Relaxed surfaces of La6Nd4Ir23 (C2/m)

Miller indices refer to the conventional cell with roughly a = 48.9 Å, b = 5.5 Å, c = 9.4 Å, beta = 101.1°. A slab's termination, or an adsorbate's site, needn't be the most stable one. Unless it was free, the lattice is the bulk crystal's, which may come from another functional.

A (100) slab with N added as an adsorbate (92 Ir, 24 La, 1 N and 16 Nd atoms), relaxed in RPBE with the first 66 atoms held:
133
Lattice="-11.0315 0 0 -5.5158 -9.5537 0 0 0 39.9133" pbc="T T F"
Ir -11.032 -0.032 6.727
Ir -5.516 -0.032 6.727
La -13.789 -8.278 7.039
La -8.274 -8.278 7.039
La -11.032 -3.032 7.218
La -5.516 -3.032 7.218
Ir -11.032 -7.884 8.749
Ir -5.516 -7.884 8.749
Ir -12.445 -5.527 8.854
Ir -9.618 -5.527 8.854
Ir -6.929 -5.527 8.854
Ir -4.102 -5.527 8.854
Ir -8.274 -3.204 8.88
Ir -2.758 -3.204 8.88
Ir -9.647 -0.822 8.879
Ir -6.901 -0.822 8.879
Ir -4.131 -0.822 8.879
Ir -1.385 -0.822 8.879
La -13.789 -7.938 10.464
La -8.274 -7.938 10.464
Nd -11.032 -3.172 10.579
Nd -5.516 -3.172 10.579
Ir -11.032 -6.3 11.005
Ir -5.516 -6.3 11.005
Ir -8.274 -1.64 11.052
Ir -2.758 -1.64 11.052
La -11.032 -9.513 11.616
La -5.516 -9.513 11.616
Nd -8.274 -4.773 11.635
Nd -2.758 -4.773 11.635
Ir -12.413 -7.116 13.247
Ir -9.65 -7.116 13.247
Ir -6.898 -7.116 13.247
Ir -4.134 -7.116 13.247
Ir -11.032 -4.779 13.273
Ir -5.516 -4.779 13.273
Ir -9.619 -2.392 13.319
Ir -6.928 -2.392 13.319
Ir -4.103 -2.392 13.319
Ir -1.412 -2.392 13.319
Ir -8.274 -0.018 13.279
Ir -2.758 -0.018 13.279
La -11.032 -9.533 14.977
La -5.516 -9.533 14.977
Nd -13.789 -4.78 14.996
Nd -8.274 -4.78 14.996
Ir -13.789 -7.967 15.426
Ir -8.274 -7.967 15.426
Ir -11.032 -3.172 15.455
Ir -5.516 -3.172 15.455
La -11.032 -6.366 16.406
La -5.516 -6.366 16.406
Nd -8.274 -1.593 16.417
Nd -2.758 -1.593 16.417
Ir -15.111 -8.733 17.666
Ir -12.468 -8.733 17.666
Ir -9.596 -8.733 17.666
Ir -6.952 -8.733 17.666
Ir -13.789 -6.423 17.655
Ir -8.274 -6.423 17.655
Ir -12.366 -3.944 17.674
Ir -9.697 -3.944 17.674
Ir -6.85 -3.944 17.674
Ir -4.181 -3.944 17.674
Ir -11.032 -1.646 17.683
Ir -5.516 -1.646 17.683
Ir -11.03 -7.907 19.731
Ir -5.518 -7.907 19.732
Ir -12.364 -5.608 19.738
Ir -9.694 -5.609 19.74
Ir -6.852 -5.608 19.739
Ir -4.181 -5.607 19.738
Ir -6.949 -0.818 19.75
Ir -4.082 -0.817 19.749
Ir -8.274 -3.127 19.758
Ir -2.758 -3.126 19.757
Ir -9.599 -0.817 19.751
Ir -1.432 -0.815 19.752
Nd -13.791 -7.957 20.993
Nd -8.274 -7.958 21.011
La -11.033 -3.185 21.006
La -5.516 -3.185 21.003
Ir -11.031 -6.381 21.957
Ir -5.517 -6.38 21.955
Ir -8.273 -1.582 21.987
Ir -2.761 -1.579 21.984
Nd -8.275 -4.767 22.416
Nd -2.76 -4.771 22.41
La -5.52 -0.015 22.436
La -11.028 -0.018 22.452
Ir -13.803 -9.537 24.143
Ir -8.268 -9.528 24.125
Ir -15.141 -7.156 24.096
Ir -12.446 -7.155 24.099
Ir -9.621 -7.151 24.117
Ir -6.926 -7.159 24.086
Ir -11.035 -4.772 24.133
Ir -5.516 -4.767 24.128
Ir -12.418 -2.432 24.16
Ir -9.652 -2.425 24.172
Ir -6.908 -2.427 24.176
Ir -4.139 -2.433 24.158
Nd -8.277 -4.757 25.774
Nd -2.77 -4.77 25.766
La -11.036 -0.037 25.848
La -5.538 -0.039 25.789
Ir -13.772 -7.899 26.355
Ir -8.311 -7.89 26.351
Ir -11.041 -3.265 26.387
Ir -5.522 -3.247 26.401
Nd -11.039 -6.371 26.831
Nd -5.529 -6.387 26.821
La -2.766 -1.589 26.933
La -8.281 -1.604 27.024
Ir -9.634 -8.744 28.518
Ir -13.815 -6.347 28.524
Ir -8.258 -6.336 28.528
Ir -4.109 -4.026 28.548
Ir -15.151 -8.707 28.566
Ir -12.44 -8.739 28.56
Ir -12.461 -4.016 28.552
Ir -9.616 -3.997 28.567
Ir -6.92 -4.026 28.557
Ir -5.487 -1.641 28.617
Ir -6.961 -8.67 28.666
Ir -11.069 -1.724 28.673
La -11.035 -6.483 30.167
La -5.507 -6.444 30.181
La -2.837 -1.375 30.373
La -8.056 -1.345 30.595
Ir -10.899 -0.1 30.625
Ir -10.994 -9.5 30.696
N -9.948 -0.44 32.06

A (100) slab (92 Ir, 24 La and 16 Nd atoms), relaxed in RPBE with the first 66 atoms held:
132
Lattice="-11.0315 0 0 -5.5158 -9.5537 0 0 0 39.9133" pbc="T T F"
Ir -11.032 -0.032 6.727
Ir -5.516 -0.032 6.727
La -13.789 -8.278 7.039
La -8.274 -8.278 7.039
La -11.032 -3.032 7.218
La -5.516 -3.032 7.218
Ir -11.032 -7.884 8.749
Ir -5.516 -7.884 8.749
Ir -12.445 -5.527 8.854
Ir -9.618 -5.527 8.854
Ir -6.929 -5.527 8.854
Ir -4.102 -5.527 8.854
Ir -8.274 -3.204 8.88
Ir -2.758 -3.204 8.88
Ir -9.647 -0.822 8.879
Ir -6.901 -0.822 8.879
Ir -4.131 -0.822 8.879
Ir -1.385 -0.822 8.879
La -13.789 -7.938 10.464
La -8.274 -7.938 10.464
Nd -11.032 -3.172 10.579
Nd -5.516 -3.172 10.579
Ir -11.032 -6.3 11.005
Ir -5.516 -6.3 11.005
Ir -8.274 -1.64 11.052
Ir -2.758 -1.64 11.052
La -11.032 -9.513 11.616
La -5.516 -9.513 11.616
Nd -8.274 -4.773 11.635
Nd -2.758 -4.773 11.635
Ir -12.413 -7.116 13.247
Ir -9.65 -7.116 13.247
Ir -6.898 -7.116 13.247
Ir -4.134 -7.116 13.247
Ir -11.032 -4.779 13.273
Ir -5.516 -4.779 13.273
Ir -9.619 -2.392 13.319
Ir -6.928 -2.392 13.319
Ir -4.103 -2.392 13.319
Ir -1.412 -2.392 13.319
Ir -8.274 -0.018 13.279
Ir -2.758 -0.018 13.279
La -11.032 -9.533 14.977
La -5.516 -9.533 14.977
Nd -13.789 -4.78 14.996
Nd -8.274 -4.78 14.996
Ir -13.789 -7.967 15.426
Ir -8.274 -7.967 15.426
Ir -11.032 -3.172 15.455
Ir -5.516 -3.172 15.455
La -11.032 -6.366 16.406
La -5.516 -6.366 16.406
Nd -8.274 -1.593 16.417
Nd -2.758 -1.593 16.417
Ir -15.111 -8.733 17.666
Ir -12.468 -8.733 17.666
Ir -9.596 -8.733 17.666
Ir -6.952 -8.733 17.666
Ir -13.789 -6.423 17.655
Ir -8.274 -6.423 17.655
Ir -12.366 -3.944 17.674
Ir -9.697 -3.944 17.674
Ir -6.85 -3.944 17.674
Ir -4.181 -3.944 17.674
Ir -11.032 -1.646 17.683
Ir -5.516 -1.646 17.683
Ir -11.032 -7.907 19.731
Ir -5.516 -7.907 19.731
Ir -12.366 -5.608 19.739
Ir -9.697 -5.607 19.74
Ir -6.85 -5.607 19.74
Ir -4.181 -5.608 19.739
Ir -9.597 -0.82 19.749
Ir -6.95 -0.82 19.749
Ir -4.081 -0.821 19.748
Ir -1.435 -0.821 19.748
Ir -8.274 -3.129 19.759
Ir -2.758 -3.131 19.76
Nd -13.789 -7.959 20.994
Nd -8.274 -7.959 20.993
La -11.031 -3.186 21.008
La -5.516 -3.186 21.008
Ir -11.031 -6.38 21.958
Ir -5.516 -6.38 21.958
Ir -8.274 -1.586 21.989
Ir -2.758 -1.586 21.988
Nd -8.274 -4.773 22.418
Nd -2.758 -4.773 22.418
La -11.031 -0.017 22.435
La -5.516 -0.017 22.435
Ir -13.789 -9.534 24.133
Ir -8.274 -9.534 24.134
Ir -15.135 -7.158 24.095
Ir -12.444 -7.158 24.095
Ir -9.619 -7.159 24.093
Ir -6.928 -7.159 24.093
Ir -11.031 -4.775 24.14
Ir -5.516 -4.775 24.14
Ir -12.412 -2.436 24.164
Ir -9.651 -2.437 24.164
Ir -6.896 -2.437 24.164
Ir -4.136 -2.436 24.164
Nd -13.789 -4.779 25.778
Nd -8.274 -4.781 25.778
La -11.032 -0.042 25.793
La -5.516 -0.042 25.793
Ir -13.789 -7.914 26.36
Ir -8.274 -7.915 26.36
Ir -11.031 -3.253 26.41
Ir -5.516 -3.253 26.41
Nd -11.031 -6.38 26.833
Nd -5.516 -6.38 26.833
La -8.274 -1.615 26.944
La -2.758 -1.616 26.943
Ir -15.163 -8.732 28.532
Ir -12.416 -8.732 28.532
Ir -9.648 -8.732 28.53
Ir -6.899 -8.732 28.53
Ir -13.789 -6.35 28.534
Ir -8.274 -6.35 28.536
Ir -12.447 -4.024 28.559
Ir -9.617 -4.025 28.558
Ir -6.93 -4.025 28.558
Ir -4.101 -4.024 28.559
Ir -11.031 -1.669 28.663
Ir -5.517 -1.669 28.663
La -11.032 -6.525 30.197
La -5.515 -6.525 30.197
La -8.274 -1.275 30.371
La -2.758 -1.27 30.37
Ir -11.031 -9.517 30.69
Ir -5.516 -9.517 30.69

A (100) slab with O added as an adsorbate (92 Ir, 24 La, 16 Nd and 1 O atoms), relaxed in RPBE with the first 66 atoms held:
133
Lattice="-11.0315 0 0 -5.5158 -9.5537 0 0 0 39.9133" pbc="T T F"
Ir -11.032 -0.032 6.727
Ir -5.516 -0.032 6.727
La -13.789 -8.278 7.039
La -8.274 -8.278 7.039
La -11.032 -3.032 7.218
La -5.516 -3.032 7.218
Ir -11.032 -7.884 8.749
Ir -5.516 -7.884 8.749
Ir -12.445 -5.527 8.854
Ir -9.618 -5.527 8.854
Ir -6.929 -5.527 8.854
Ir -4.102 -5.527 8.854
Ir -8.274 -3.204 8.88
Ir -2.758 -3.204 8.88
Ir -9.647 -0.822 8.879
Ir -6.901 -0.822 8.879
Ir -4.131 -0.822 8.879
Ir -1.385 -0.822 8.879
La -13.789 -7.938 10.464
La -8.274 -7.938 10.464
Nd -11.032 -3.172 10.579
Nd -5.516 -3.172 10.579
Ir -11.032 -6.3 11.005
Ir -5.516 -6.3 11.005
Ir -8.274 -1.64 11.052
Ir -2.758 -1.64 11.052
La -11.032 -9.513 11.616
La -5.516 -9.513 11.616
Nd -8.274 -4.773 11.635
Nd -2.758 -4.773 11.635
Ir -12.413 -7.116 13.247
Ir -9.65 -7.116 13.247
Ir -6.898 -7.116 13.247
Ir -4.134 -7.116 13.247
Ir -11.032 -4.779 13.273
Ir -5.516 -4.779 13.273
Ir -9.619 -2.392 13.319
Ir -6.928 -2.392 13.319
Ir -4.103 -2.392 13.319
Ir -1.412 -2.392 13.319
Ir -8.274 -0.018 13.279
Ir -2.758 -0.018 13.279
La -11.032 -9.533 14.977
La -5.516 -9.533 14.977
Nd -13.789 -4.78 14.996
Nd -8.274 -4.78 14.996
Ir -13.789 -7.967 15.426
Ir -8.274 -7.967 15.426
Ir -11.032 -3.172 15.455
Ir -5.516 -3.172 15.455
La -11.032 -6.366 16.406
La -5.516 -6.366 16.406
Nd -8.274 -1.593 16.417
Nd -2.758 -1.593 16.417
Ir -15.111 -8.733 17.666
Ir -12.468 -8.733 17.666
Ir -9.596 -8.733 17.666
Ir -6.952 -8.733 17.666
Ir -13.789 -6.423 17.655
Ir -8.274 -6.423 17.655
Ir -12.366 -3.944 17.674
Ir -9.697 -3.944 17.674
Ir -6.85 -3.944 17.674
Ir -4.181 -3.944 17.674
Ir -11.032 -1.646 17.683
Ir -5.516 -1.646 17.683
Ir -11.032 -7.907 19.73
Ir -5.515 -7.906 19.731
Ir -12.369 -5.606 19.74
Ir -9.696 -5.607 19.738
Ir -6.851 -5.606 19.739
Ir -4.179 -5.606 19.74
Ir -6.948 -0.817 19.749
Ir -8.273 -3.127 19.758
Ir -2.757 -3.127 19.759
Ir -9.598 -0.816 19.75
Ir -4.082 -0.817 19.751
Ir -1.432 -0.817 19.752
Nd -13.79 -7.958 21.004
Nd -8.273 -7.958 20.997
La -11.031 -3.184 21.009
La -5.514 -3.184 21.008
Ir -11.027 -6.379 21.951
Ir -5.518 -6.378 21.955
Ir -8.272 -1.582 21.985
Ir -2.757 -1.581 21.99
Nd -8.27 -4.771 22.412
Nd -2.759 -4.77 22.418
La -11.034 -0.017 22.449
La -5.515 -0.016 22.44
Ir -13.794 -9.528 24.131
Ir -8.265 -9.536 24.144
Ir -15.139 -7.159 24.092
Ir -9.617 -7.16 24.09
Ir -6.92 -7.158 24.104
Ir -12.435 -7.148 24.109
Ir -11.029 -4.77 24.126
Ir -5.516 -4.769 24.135
Ir -12.412 -2.427 24.176
Ir -9.645 -2.429 24.165
Ir -6.895 -2.433 24.16
Ir -4.121 -2.427 24.181
Nd -8.262 -4.776 25.77
Nd -2.754 -4.755 25.776
La -11.024 -0.035 25.833
La -5.499 -0.043 25.797
Ir -13.747 -7.875 26.349
Ir -8.29 -7.907 26.364
Ir -11.03 -3.269 26.396
Ir -5.509 -3.249 26.401
Nd -11.017 -6.376 26.83
Nd -5.504 -6.388 26.831
La -8.269 -1.601 26.945
La -2.751 -1.604 27.04
Ir -12.438 -8.75 28.518
Ir -13.806 -6.342 28.534
Ir -8.257 -6.35 28.533
Ir -6.925 -4.031 28.546
Ir -15.124 -8.709 28.649
Ir -9.632 -8.744 28.571
Ir -6.899 -8.711 28.563
Ir -12.443 -4.013 28.557
Ir -9.609 -4.017 28.558
Ir -4.117 -4.033 28.554
Ir -5.569 -1.651 28.639
Ir -10.973 -1.68 28.662
La -11.036 -6.507 30.175
La -5.496 -6.515 30.188
La -8.289 -1.291 30.393
La -2.919 -1.397 30.639
Ir -11.1 -9.507 30.689
Ir -0.179 -0.084 30.654
O -1.339 -0.597 32.08

A (100) slab with O added as an adsorbate (92 Ir, 24 La, 16 Nd and 1 O atoms), relaxed in RPBE with the first 66 atoms held:
133
Lattice="-11.0315 0 0 -5.5158 -9.5537 0 0 0 39.9133" pbc="T T F"
Ir -11.032 -0.032 6.727
Ir -5.516 -0.032 6.727
La -13.789 -8.278 7.039
La -8.274 -8.278 7.039
La -11.032 -3.032 7.218
La -5.516 -3.032 7.218
Ir -11.032 -7.884 8.749
Ir -5.516 -7.884 8.749
Ir -12.445 -5.527 8.854
Ir -9.618 -5.527 8.854
Ir -6.929 -5.527 8.854
Ir -4.102 -5.527 8.854
Ir -8.274 -3.204 8.88
Ir -2.758 -3.204 8.88
Ir -9.647 -0.822 8.879
Ir -6.901 -0.822 8.879
Ir -4.131 -0.822 8.879
Ir -1.385 -0.822 8.879
La -13.789 -7.938 10.464
La -8.274 -7.938 10.464
Nd -11.032 -3.172 10.579
Nd -5.516 -3.172 10.579
Ir -11.032 -6.3 11.005
Ir -5.516 -6.3 11.005
Ir -8.274 -1.64 11.052
Ir -2.758 -1.64 11.052
La -11.032 -9.513 11.616
La -5.516 -9.513 11.616
Nd -8.274 -4.773 11.635
Nd -2.758 -4.773 11.635
Ir -12.413 -7.116 13.247
Ir -9.65 -7.116 13.247
Ir -6.898 -7.116 13.247
Ir -4.134 -7.116 13.247
Ir -11.032 -4.779 13.273
Ir -5.516 -4.779 13.273
Ir -9.619 -2.392 13.319
Ir -6.928 -2.392 13.319
Ir -4.103 -2.392 13.319
Ir -1.412 -2.392 13.319
Ir -8.274 -0.018 13.279
Ir -2.758 -0.018 13.279
La -11.032 -9.533 14.977
La -5.516 -9.533 14.977
Nd -13.789 -4.78 14.996
Nd -8.274 -4.78 14.996
Ir -13.789 -7.967 15.426
Ir -8.274 -7.967 15.426
Ir -11.032 -3.172 15.455
Ir -5.516 -3.172 15.455
La -11.032 -6.366 16.406
La -5.516 -6.366 16.406
Nd -8.274 -1.593 16.417
Nd -2.758 -1.593 16.417
Ir -15.111 -8.733 17.666
Ir -12.468 -8.733 17.666
Ir -9.596 -8.733 17.666
Ir -6.952 -8.733 17.666
Ir -13.789 -6.423 17.655
Ir -8.274 -6.423 17.655
Ir -12.366 -3.944 17.674
Ir -9.697 -3.944 17.674
Ir -6.85 -3.944 17.674
Ir -4.181 -3.944 17.674
Ir -11.032 -1.646 17.683
Ir -5.516 -1.646 17.683
Ir -11.032 -7.906 19.731
Ir -5.516 -7.906 19.731
Ir -12.367 -5.606 19.739
Ir -9.696 -5.606 19.739
Ir -6.851 -5.607 19.74
Ir -4.18 -5.607 19.74
Ir -9.599 -0.818 19.749
Ir -1.433 -0.818 19.749
Ir -8.274 -3.128 19.758
Ir -2.758 -3.128 19.758
Ir -6.948 -0.817 19.75
Ir -4.083 -0.817 19.75
Nd -13.789 -7.958 20.998
Nd -8.274 -7.958 20.998
La -11.032 -3.185 21.008
La -5.516 -3.186 21.008
Ir -11.032 -6.38 21.954
Ir -5.516 -6.382 21.957
Ir -8.273 -1.581 21.985
Ir -2.758 -1.581 21.985
Nd -8.271 -4.772 22.415
Nd -2.76 -4.772 22.415
La -11.032 -0.013 22.436
La -5.516 -0.016 22.447
Ir -13.781 -9.531 24.132
Ir -8.282 -9.531 24.132
Ir -15.137 -7.152 24.113
Ir -12.438 -7.159 24.093
Ir -9.625 -7.159 24.093
Ir -6.926 -7.152 24.113
Ir -11.032 -4.77 24.128
Ir -5.516 -4.773 24.148
Ir -12.413 -2.432 24.161
Ir -9.65 -2.432 24.161
Ir -6.895 -2.427 24.163
Ir -4.136 -2.427 24.163
Nd -8.28 -4.768 25.77
Nd -2.752 -4.768 25.77
La -11.032 -0.033 25.786
La -5.516 -0.031 25.841
Ir -13.81 -7.891 26.356
Ir -8.253 -7.891 26.356
Ir -5.516 -3.266 26.398
Ir -11.032 -3.249 26.396
Nd -11.032 -6.392 26.825
Nd -5.516 -6.369 26.839
La -8.263 -1.594 26.94
La -2.769 -1.594 26.94
Ir -15.137 -8.746 28.537
Ir -6.927 -8.746 28.537
Ir -13.765 -6.338 28.528
Ir -8.298 -6.338 28.528
Ir -12.444 -8.711 28.633
Ir -9.619 -8.711 28.633
Ir -12.442 -4.011 28.552
Ir -9.621 -4.011 28.552
Ir -6.94 -3.991 28.563
Ir -4.092 -3.991 28.563
Ir -11.032 -1.637 28.601
Ir -5.516 -1.686 28.707
La -5.516 -6.5 30.17
La -11.032 -6.395 30.175
La -8.406 -1.394 30.371
La -2.626 -1.394 30.371
Ir -5.516 -9.516 30.687
Ir -5.516 -0.006 30.664
O -5.516 -0.075 32.448

A (001) slab (46 Ir, 12 La and 8 Nd atoms), relaxed in RPBE:
66
Lattice="5.5158 0 0 2.7579 24.7384 0 0 0 25.1059" pbc="T T F"
Ir 5.516 8.84 8.212
Nd 2.758 4.458 8.447
La 5.516 13.473 8.638
Ir 1.345 1.805 8.8
Ir 4.17 1.806 8.8
La 2.758 23.451 8.85
Ir 5.516 6.438 9.022
Nd 2.758 8.027 9.144
Ir 1.379 10.835 9.231
Ir 4.137 10.834 9.231
Ir 2.758 15.473 9.155
La 5.516 17.249 9.19
Ir 4.056 19.922 9.435
Ir 6.975 19.922 9.435
Ir 5.516 24.475 9.437
Ir 5.516 3.851 9.869
Ir 2.758 12.984 10.075
Ir 5.516 21.934 10.302
Ir 5.516 1.351 11.067
Ir 1.452 5.751 11.125
Ir 4.065 5.751 11.126
Nd 5.516 8.648 11.118
La 2.758 17.806 11.217
Nd 2.758 2.554 11.366
Ir 2.758 10.284 11.437
Ir 4.175 14.891 11.352
Ir 6.856 14.89 11.352
Ir 4.142 23.846 11.576
Ir 6.889 23.846 11.576
La 5.516 11.957 11.728
Ir 5.516 19.428 11.657
La 2.758 21.094 11.903
Ir 2.758 7.804 12.436
Ir 5.516 16.934 12.67
La 5.516 3.644 13.202
Ir 2.758 5.31 13.449
La 2.758 12.781 13.378
Ir 1.384 0.893 13.53
Ir 4.131 0.893 13.53
Ir 5.516 14.455 13.669
Nd 5.516 22.184 13.74
Ir 1.417 9.848 13.754
Ir 4.098 9.848 13.754
La 5.516 6.932 13.889
Nd 2.758 16.091 13.988
Ir 4.209 18.987 13.98
Ir 6.822 18.988 13.981
Ir 2.758 23.388 14.038
Ir 2.758 2.804 14.804
Ir 5.516 11.755 15.031
Ir 2.758 20.887 15.237
Ir 2.758 0.263 15.668
Ir 1.298 4.816 15.671
Ir 4.217 4.816 15.671
La 2.758 7.489 15.916
Ir 4.137 13.904 15.875
Ir 6.895 13.904 15.875
Ir 5.516 9.266 15.951
Nd 5.516 16.711 15.962
Ir 2.758 18.3 16.084
La 5.516 1.287 16.256
Ir 4.103 22.933 16.306
Ir 6.929 22.933 16.306
La 2.758 11.265 16.468
Nd 5.515 20.281 16.658
Ir 2.758 15.899 16.894

A (001) slab with N added as an adsorbate (92 Ir, 24 La, 1 N and 16 Nd atoms), relaxed in RPBE with the first 66 atoms held:
133
Lattice="11.0315 0 0 2.7579 24.7384 0 0 0 25.1059" pbc="T T F"
Ir 5.516 8.84 6.962
Ir 11.032 8.84 6.962
Nd 2.758 4.458 7.197
Nd 8.274 4.458 7.197
La 5.516 13.473 7.388
La 11.031 13.473 7.388
Ir 1.345 1.805 7.55
Ir 4.17 1.806 7.55
Ir 6.861 1.805 7.55
Ir 9.686 1.806 7.55
La 2.758 23.451 7.6
La 8.274 23.451 7.6
Ir 5.516 6.438 7.772
Ir 11.031 6.438 7.772
Nd 2.758 8.027 7.894
Nd 8.274 8.027 7.894
Ir 2.758 15.473 7.905
Ir 8.274 15.473 7.905
La 5.516 17.249 7.94
La 11.032 17.249 7.94
Ir 1.379 10.835 7.981
Ir 4.137 10.834 7.981
Ir 6.895 10.835 7.981
Ir 9.652 10.834 7.981
Ir 4.056 19.922 8.185
Ir 6.975 19.922 8.185
Ir 9.572 19.922 8.185
Ir 12.491 19.922 8.185
Ir 5.516 24.475 8.187
Ir 11.032 24.475 8.187
Ir 5.516 3.851 8.619
Ir 11.032 3.851 8.619
Ir 2.758 12.984 8.825
Ir 8.274 12.984 8.825
Ir 5.516 21.934 9.052
Ir 11.031 21.934 9.052
Ir 5.516 1.351 9.817
Ir 11.032 1.351 9.817
Ir 1.452 5.751 9.875
Ir 4.065 5.751 9.876
Ir 6.967 5.751 9.875
Ir 9.58 5.751 9.876
Nd 5.516 8.648 9.868
Nd 11.032 8.648 9.868
La 2.758 17.806 9.967
La 8.274 17.806 9.967
Nd 2.758 2.554 10.116
Nd 8.274 2.554 10.116
Ir 4.175 14.891 10.102
Ir 6.856 14.89 10.102
Ir 9.691 14.891 10.102
Ir 12.372 14.89 10.102
Ir 2.758 10.284 10.187
Ir 8.274 10.284 10.187
Ir 4.142 23.846 10.326
Ir 6.889 23.846 10.326
Ir 9.658 23.846 10.326
Ir 12.405 23.846 10.326
Ir 5.516 19.428 10.407
Ir 11.031 19.428 10.407
La 5.516 11.957 10.478
La 11.031 11.957 10.478
La 2.758 21.094 10.653
La 8.274 21.094 10.653
Ir 2.758 7.804 11.186
Ir 8.274 7.804 11.186
Ir 5.512 16.937 11.411
Ir 11.031 16.933 11.419
La 5.517 3.655 11.941
La 11.021 3.653 11.939
La 8.27 12.771 12.123
Ir 2.756 5.291 12.209
Ir 8.265 5.333 12.205
La 2.763 12.762 12.171
Ir 1.378 0.886 12.274
Ir 4.144 0.888 12.275
Ir 6.896 0.891 12.277
Ir 9.65 0.892 12.278
Ir 5.514 14.468 12.414
Ir 11.029 14.452 12.415
Ir 1.461 9.847 12.542
Ir 4.088 9.882 12.494
Ir 9.599 9.855 12.511
Nd 5.516 22.178 12.489
Nd 11.032 22.178 12.484
Ir 7.014 9.748 12.631
La 11.104 6.947 12.673
La 5.412 6.97 12.697
Nd 2.755 16.081 12.743
Nd 8.273 16.087 12.742
Ir 4.21 18.975 12.732
Ir 6.818 18.979 12.731
Ir 9.725 18.98 12.73
Ir 12.336 18.981 12.73
Ir 2.758 23.384 12.791
Ir 8.274 23.382 12.793
Ir 8.273 2.794 13.545
Ir 2.754 2.755 13.556
Ir 11.036 11.772 13.747
Ir 5.557 11.805 13.761
Ir 2.757 20.883 13.984
Ir 8.271 20.878 13.991
Ir 2.76 0.237 14.411
Ir 8.274 0.259 14.418
Ir 1.274 4.727 14.427
Ir 4.202 4.781 14.428
Ir 6.788 4.804 14.399
Ir 9.72 4.789 14.42
La 8.274 7.483 14.63
Ir 4.111 13.894 14.598
Ir 6.904 13.916 14.606
Ir 9.641 13.904 14.621
Ir 12.398 13.92 14.625
Ir 11.006 9.263 14.682
Nd 5.507 16.684 14.737
Nd 11.034 16.692 14.721
Ir 5.366 9.448 14.759
Ir 2.763 18.3 14.829
Ir 8.263 18.297 14.831
La 5.52 1.271 15.007
La 11.03 1.278 15.005
Ir 9.623 22.923 15.05
La 2.657 7.281 15.138
Ir 4.102 22.918 15.061
Ir 6.93 22.915 15.061
Ir 12.442 22.927 15.052
La 8.308 11.257 15.238
La 2.708 11.121 15.321
Nd 5.51 20.264 15.408
Nd 11.03 20.271 15.402
Ir 2.745 15.909 15.666
Ir 8.277 15.906 15.664
N 4.068 8.994 15.969

A (001) slab with N added as an adsorbate (92 Ir, 24 La, 1 N and 16 Nd atoms), relaxed in RPBE with the first 66 atoms held:
133
Lattice="11.0315 0 0 2.7579 24.7384 0 0 0 25.1059" pbc="T T F"
Ir 5.516 8.84 6.962
Ir 11.032 8.84 6.962
Nd 2.758 4.458 7.197
Nd 8.274 4.458 7.197
La 5.516 13.473 7.388
La 11.031 13.473 7.388
Ir 1.345 1.805 7.55
Ir 4.17 1.806 7.55
Ir 6.861 1.805 7.55
Ir 9.686 1.806 7.55
La 2.758 23.451 7.6
La 8.274 23.451 7.6
Ir 5.516 6.438 7.772
Ir 11.031 6.438 7.772
Nd 2.758 8.027 7.894
Nd 8.274 8.027 7.894
Ir 2.758 15.473 7.905
Ir 8.274 15.473 7.905
La 5.516 17.249 7.94
La 11.032 17.249 7.94
Ir 1.379 10.835 7.981
Ir 4.137 10.834 7.981
Ir 6.895 10.835 7.981
Ir 9.652 10.834 7.981
Ir 4.056 19.922 8.185
Ir 6.975 19.922 8.185
Ir 9.572 19.922 8.185
Ir 12.491 19.922 8.185
Ir 5.516 24.475 8.187
Ir 11.032 24.475 8.187
Ir 5.516 3.851 8.619
Ir 11.032 3.851 8.619
Ir 2.758 12.984 8.825
Ir 8.274 12.984 8.825
Ir 5.516 21.934 9.052
Ir 11.031 21.934 9.052
Ir 5.516 1.351 9.817
Ir 11.032 1.351 9.817
Ir 1.452 5.751 9.875
Ir 4.065 5.751 9.876
Ir 6.967 5.751 9.875
Ir 9.58 5.751 9.876
Nd 5.516 8.648 9.868
Nd 11.032 8.648 9.868
La 2.758 17.806 9.967
La 8.274 17.806 9.967
Nd 2.758 2.554 10.116
Nd 8.274 2.554 10.116
Ir 4.175 14.891 10.102
Ir 6.856 14.89 10.102
Ir 9.691 14.891 10.102
Ir 12.372 14.89 10.102
Ir 2.758 10.284 10.187
Ir 8.274 10.284 10.187
Ir 4.142 23.846 10.326
Ir 6.889 23.846 10.326
Ir 9.658 23.846 10.326
Ir 12.405 23.846 10.326
Ir 5.516 19.428 10.407
Ir 11.031 19.428 10.407
La 5.516 11.957 10.478
La 11.031 11.957 10.478
La 2.758 21.094 10.653
La 8.274 21.094 10.653
Ir 2.758 7.804 11.186
Ir 8.274 7.804 11.186
Ir 5.516 16.921 11.433
Ir 11.032 16.935 11.414
La 5.51 3.653 11.93
La 11.038 3.653 11.93
La 2.756 12.775 12.127
La 8.276 12.775 12.128
Ir 2.758 5.312 12.199
Ir 8.274 5.301 12.197
Ir 1.385 0.879 12.295
Ir 4.132 0.879 12.296
Ir 6.907 0.909 12.266
Ir 9.641 0.909 12.266
Ir 5.516 14.443 12.418
Ir 11.032 14.454 12.418
Ir 1.419 9.843 12.505
Ir 4.095 9.845 12.507
Ir 6.937 9.845 12.506
Ir 9.612 9.844 12.505
Nd 5.516 22.226 12.5
Nd 11.031 22.166 12.481
La 5.517 6.936 12.635
La 11.031 6.938 12.636
Nd 2.754 16.082 12.741
Nd 8.278 16.083 12.741
Ir 4.191 18.966 12.697
Ir 6.84 18.966 12.697
Ir 9.711 18.992 12.724
Ir 12.352 18.992 12.724
Ir 2.753 23.402 12.795
Ir 8.277 23.403 12.796
Ir 8.275 2.834 13.522
Ir 2.758 2.819 13.585
Ir 5.516 11.744 13.787
Ir 11.031 11.749 13.78
Ir 2.788 20.846 14.042
Ir 8.244 20.847 14.041
Ir 8.274 0.267 14.412
Ir 1.293 4.819 14.426
Ir 4.223 4.819 14.426
Ir 6.814 4.827 14.431
Ir 9.734 4.828 14.431
Ir 2.757 0.375 14.464
Ir 4.128 13.884 14.622
Ir 6.903 13.886 14.623
Ir 9.656 13.898 14.624
Ir 12.407 13.897 14.623
La 2.759 7.482 14.669
La 8.272 7.501 14.667
Ir 5.518 9.25 14.696
Ir 11.03 9.256 14.698
Nd 5.516 16.654 14.712
Nd 11.032 16.712 14.707
Ir 2.782 18.282 14.843
Ir 8.249 18.283 14.843
La 5.627 1.448 14.981
La 10.922 1.447 14.981
Ir 9.638 22.947 15.04
Ir 12.424 22.945 15.04
Ir 3.983 22.946 15.103
Ir 7.046 22.947 15.103
La 2.751 11.26 15.224
La 8.279 11.269 15.229
Nd 5.516 20.16 15.334
Nd 11.031 20.287 15.403
Ir 2.753 15.881 15.654
Ir 8.278 15.883 15.655
N 5.514 23.81 15.944
